Relaxed point defects in TaNbO4 (C2/m)

Each is one defect in a periodic cell, named by the atoms that it adds and removes. Nearby atoms may have rearranged, and its site needn't be the most stable one. Unless it was free, the lattice is the bulk crystal's, which may come from another functional.

One interstitial Co atom (CoNb12O48Ta12, charge +1), loosely relaxed in r2SCAN:
73
Lattice="4.0499 -5.8076 6.3354 4.0499 5.8076 6.3354 -9.1403 -5.8076 6.4365" pbc="T T T"
O 0.053 0.055 2.046
O -2.643 -1.879 2.082
O 1.878 0.017 4.113
O 0.122 -1.883 4.165
Nb -0.506 0.046 4.161
Ta 2.165 -1.933 4.575
Ta 2.252 1.936 4.645
Ta -4.403 -3.876 4.683
O -0.776 -3.856 6.182
O -0.701 -0.024 6.259
O 2.148 -5.781 6.364
O 2.102 -1.945 6.363
O 2.268 1.945 6.419
O -4.391 -3.877 6.465
Ta -0.774 -3.87 7.961
Ta -0.652 0.001 8.044
Ta -7.206 -5.83 8.085
Nb 1.976 -5.7 8.444
O 1.15 -3.876 8.351
O 4.035 -1.844 8.37
O 1.395 -0.036 8.417
O 4.072 1.931 8.385
O -5.21 -5.834 8.482
O -0.406 -5.8 8.504
O -2.573 -3.883 8.484
Nb 1.946 -2.022 8.451
O -5.243 -1.928 8.479
O -0.41 -1.942 8.502
O -2.507 0.01 8.468
O -0.333 1.937 8.524
Nb 2.012 1.944 8.488
O -6.963 -7.75 8.592
Nb -4.564 -7.766 8.566
O -6.833 -3.903 8.607
Nb -4.601 -3.873 8.584
Co 3.691 -3.75 8.87
O 5.919 -1.948 10.444
Nb 3.549 1.95 10.446
O 5.903 1.937 10.42
O -0.632 -7.741 10.513
O 1.496 -5.763 10.525
O -0.676 -3.876 10.547
O 1.488 -1.992 10.54
Nb 3.539 -1.938 10.515
Nb -3.032 0 10.535
O -0.634 -0.012 10.51
Nb -3.033 -7.762 10.56
O -2.376 -5.824 10.644
Nb -3.021 -3.879 10.554
O -2.376 -1.937 10.634
O 4.17 -0.021 10.55
O 1.489 1.941 10.559
O -5.111 -7.754 10.65
O -5.056 -3.865 10.683
O 4.251 -3.867 10.814
Ta 6.225 0.003 10.907
Ta -0.372 -5.808 10.998
Ta -0.377 -1.942 11.005
O 3.352 -1.924 12.61
O -3.181 -0.014 12.643
O -3.218 -7.803 12.668
O -3.186 -3.894 12.652
O -0.317 -5.821 12.776
O -0.321 -1.932 12.784
Ta -3.213 -7.784 14.448
Ta -3.203 -3.896 14.431
Ta 3.402 -1.933 14.393
O -1.191 -3.883 14.81
O 1.547 -1.961 14.821
O -2.92 -5.827 14.938
Nb -0.525 -5.813 14.891
O -1.054 -5.802 16.982
O 1.69 -3.881 16.961

One interstitial Co atom (CoNb12O48Ta12, charge +2, atomic moments summing to 0.9 μB), loosely relaxed in r2SCAN:
73
Lattice="4.0499 -5.8076 6.3354 4.0499 5.8076 6.3354 -9.1403 -5.8076 6.4365" pbc="T T T"
O 0.04 0.019 2.049
O 1.902 0.024 4.109
O 0.132 -1.888 4.175
Nb -0.503 0.038 4.178
Ta 2.169 -1.934 4.578
Ta 2.256 1.936 4.639
Ta -4.405 -3.874 4.671
O -0.782 -3.866 6.194
O -0.706 -0.025 6.266
O 2.146 -5.785 6.359
O 2.12 -1.948 6.361
O 2.293 1.944 6.411
O -4.398 -3.874 6.456
Ta -0.775 -3.871 7.97
Ta -0.647 -0.001 8.048
Ta -7.227 -5.825 8.091
Nb 1.966 -5.701 8.432
O 1.136 -3.875 8.359
Nb 1.95 -2.03 8.44
O 4.053 -1.883 8.379
O 1.395 -0.037 8.418
O 4.077 1.931 8.394
O 1.401 3.922 8.42
O -5.193 -5.802 8.496
O -0.429 -5.795 8.513
Nb -4.615 -3.87 8.544
O -2.591 -3.882 8.501
O -5.212 -1.947 8.482
O -0.429 -1.948 8.511
O -2.509 0.019 8.475
O -0.334 1.937 8.537
Nb 2.015 1.941 8.481
Nb -4.569 -7.759 8.554
O -6.954 -7.743 8.589
O -6.843 -3.887 8.561
Co 3.668 -3.809 8.908
O 5.944 -1.956 10.44
O 5.91 1.936 10.415
O -0.645 -7.737 10.511
O 1.491 -5.761 10.53
O 1.485 -1.986 10.541
Nb 3.542 -1.948 10.524
Nb -3.029 0.005 10.545
O -0.647 -0.011 10.509
O 4.178 -0.028 10.537
Nb 3.554 1.944 10.459
O -2.368 -9.684 10.633
O -5.104 -7.755 10.641
Nb -3.031 -7.759 10.559
O -2.404 -5.796 10.629
Nb -3.008 -3.876 10.583
O -0.692 -3.874 10.566
O -2.403 -1.959 10.623
O 1.49 1.94 10.559
O -5.038 -3.86 10.653
O 4.272 -3.869 10.828
Ta 6.224 0.002 10.908
Ta -0.365 -5.809 10.993
Ta -0.37 -1.936 10.999
O 3.345 -1.921 12.61
O -3.185 -0.033 12.649
O -3.206 -7.753 12.663
O -3.185 -3.886 12.657
O -0.326 -5.835 12.771
O -0.33 -1.908 12.777
Ta -3.209 -7.76 14.442
Ta -3.201 -3.886 14.439
Ta 3.403 -1.933 14.391
O -1.183 -3.877 14.802
O 1.541 -1.966 14.82
O -2.909 -5.824 14.929
Nb -0.523 -5.803 14.883
O -1.051 -5.797 16.972
